Relaxed crystal structures

LaVO3 (Pnma), relaxed in r2SCAN+U:
{"group": "Pnma", "cell": {"a": 5.491, "b": 7.966, "c": 5.549}, "sites": [["La", "4c", 0.0274, 0.25, 0.4968], ["V", "4a", 0, 0, 0], ["O", "4c", 0.4864, 0.25, 0.5755], ["O", "8d", 0.2192, 0.5413, 0.7196]]}

ScVO3 (Pnma), relaxed in HSE06:
{"group": "Pnma", "cell": {"a": 5.319, "b": 7.669, "c": 5.034}, "sites": [["Sc", "4c", 0.0645, 0.25, 0.4792], ["V", "4a", 0, 0, 0], ["O", "4c", 0.4302, 0.25, 0.6426], ["O", "8d", 0.195, 0.5747, 0.6871]]}

CdVO3 (Pnma), relaxed in r2SCAN+U:
{"group": "Pnma", "cell": {"a": 14.311, "b": 3.574, "c": 5.253}, "sites": [["Cd", "4c", 0.1802, 0.25, 0.1273], ["V", "4c", 0.4187, 0.25, 0.0809], ["O", "4c", 0.056, 0.25, 0.4557], ["O", "4c", 0.3071, 0.25, 0.8878], ["O", "4c", 0.389, 0.25, 0.3882]]}

CdVO3 (P-1), relaxed in r2SCAN+U:
{"group": "P-1", "cell": {"a": 5.114, "b": 5.206, "c": 5.703, "alpha": 115.86, "beta": 90.3, "gamma": 117.92}, "sites": [["Cd", "2i", 0.143, 0.27, 0.4057], ["V", "2i", 0.3508, 0.7067, 0.0406], ["O", "2i", 0.0761, 0.7566, 0.215], ["O", "2i", 0.3009, 0.8565, 0.7877], ["O", "2i", 0.487, 0.5302, 0.2267]]}
